Relaxed structures from a DFT study of a free-standing (010) film of 6 cation layers cut from monoclinic (P21/c) Hf0.5Zr0.5O2; Hf and Zr in alternate planes, with 1 HCl taken up on each face per 27 Å² cell

They can include metastable forms, forms that only their symmetry keeps from distorting, and reference structures, such as a clean host or a free molecule. Many lattices were held, and may come from another functional. Learned potentials proposed many of the starting structures, and made any amorphous part.

A film (2 Cl, 2 H, 6 Hf, 24 O and 6 Zr atoms), relaxed in r2SCAN+rVV10:
40
Lattice="5.1073 0 0 0.8419 5.2008 0 0 0 30.7" pbc="T T F"
Cl 3.44 2.227 7.009
H 1.552 4.029 7.652
O 0.846 3.407 7.946
O 2.99 4.97 7.864
Zr 1.662 1.49 8.692
Hf 4.205 3.776 8.987
O 4.95 1.684 9.541
O 2.729 2.739 10.107
O 2.331 0.152 10.261
O 5.447 4.323 10.578
Zr 3.911 1.105 11.231
Hf 2.081 4.128 11.655
O 0.536 0.833 12.264
O 3.228 2.532 12.668
O 3.667 5.108 12.842
O 0.931 3.453 13.214
Zr 1.678 1.521 13.842
Hf 4.304 3.698 14.27
O 5.003 1.747 14.847
O 2.31 0.1 15.345
O 2.728 2.723 15.379
O 5.451 4.336 15.834
Zr 3.886 1.1 16.442
Hf 2.104 4.122 16.868
O 0.536 0.846 17.465
O 3.248 2.529 17.88
O 3.647 5.112 18.057
O 0.937 3.449 18.421
Zr 1.649 1.532 19.057
Hf 4.327 3.701 19.476
O 4.997 1.731 20.11
O 2.743 2.788 20.457
O 2.305 0.129 20.62
O 5.378 4.257 21.146
Zr 3.765 1.201 21.755
Hf 2.072 4.105 21.989
O 0.434 0.767 22.763
O 2.504 2.361 22.847
H 1.137 1.407 23.045
Cl 3.842 4.778 23.691

A film (2 Cl, 2 H, 6 Hf, 24 O and 6 Zr atoms), relaxed in r2SCAN+rVV10:
40
Lattice="5.1073 0 0 0.8419 5.2008 0 0 0 30.7" pbc="T T F"
Cl 3.43 2.23 7.016
H 1.542 4.03 7.659
O 2.981 4.972 7.872
O 0.836 3.409 7.955
Zr 1.652 1.492 8.701
Hf 4.195 3.778 8.996
O 4.94 1.685 9.549
O 2.719 2.741 10.116
O 2.321 0.153 10.27
O 5.437 4.324 10.587
Zr 3.902 1.106 11.24
Hf 2.071 4.13 11.665
O 0.527 0.835 12.273
O 3.219 2.534 12.678
O 3.658 5.109 12.85
O 0.923 3.456 13.226
Zr 1.669 1.521 13.853
Hf 4.292 3.698 14.279
O 4.993 1.746 14.854
O 2.302 0.098 15.352
O 2.72 2.722 15.393
O 5.44 4.335 15.846
Zr 3.882 1.097 16.452
Hf 2.088 4.125 16.88
O 0.534 0.849 17.473
O 3.239 2.527 17.896
O 3.642 5.11 18.06
O 0.934 3.448 18.441
Zr 1.659 1.531 19.079
Hf 4.291 3.681 19.468
O 4.985 1.708 20.084
O 2.75 2.768 20.523
O 2.3 0.109 20.617
O 5.378 4.257 21.106
Zr 3.873 1.126 21.761
Hf 2.045 4.18 21.998
O 0.444 0.765 22.696
O 2.438 2.351 22.944
H 1.647 1.755 23.091
Cl 3.877 4.713 23.684

A film (2 Cl, 2 H, 6 Hf, 24 O and 6 Zr atoms), relaxed in r2SCAN+rVV10:
40
Lattice="5.1073 0 0 0.8419 5.2008 0 0 0 30.9" pbc="T T F"
H 3.331 4.904 7.015
Cl 3.471 2.344 7.081
O 3.286 5.07 7.962
O 0.924 3.402 8.285
Zr 1.649 1.648 8.875
Hf 4.335 3.702 9.209
O 4.929 1.618 9.732
O 2.734 2.703 10.32
O 2.312 0.111 10.376
O 5.416 4.264 10.857
Zr 3.87 1.063 11.43
Hf 2.099 4.129 11.84
O 0.542 0.847 12.425
O 3.229 2.527 12.86
O 3.66 5.107 13.025
O 0.948 3.471 13.432
Zr 1.662 1.527 14.029
Hf 4.303 3.693 14.461
O 4.991 1.741 15.029
O 2.303 0.097 15.528
O 2.723 2.718 15.574
O 5.437 4.331 16.036
Zr 3.874 1.099 16.635
Hf 2.097 4.122 17.058
O 0.53 0.852 17.65
O 3.241 2.53 18.074
O 3.638 5.114 18.248
O 0.931 3.455 18.617
Zr 1.64 1.534 19.248
Hf 4.318 3.704 19.668
O 4.988 1.733 20.3
O 2.734 2.79 20.65
O 2.296 0.132 20.812
O 5.368 4.259 21.341
Zr 3.755 1.205 21.948
Hf 2.063 4.109 22.182
O 0.424 0.771 22.955
O 2.496 2.365 23.039
H 1.127 1.411 23.239
Cl 3.83 4.783 23.885
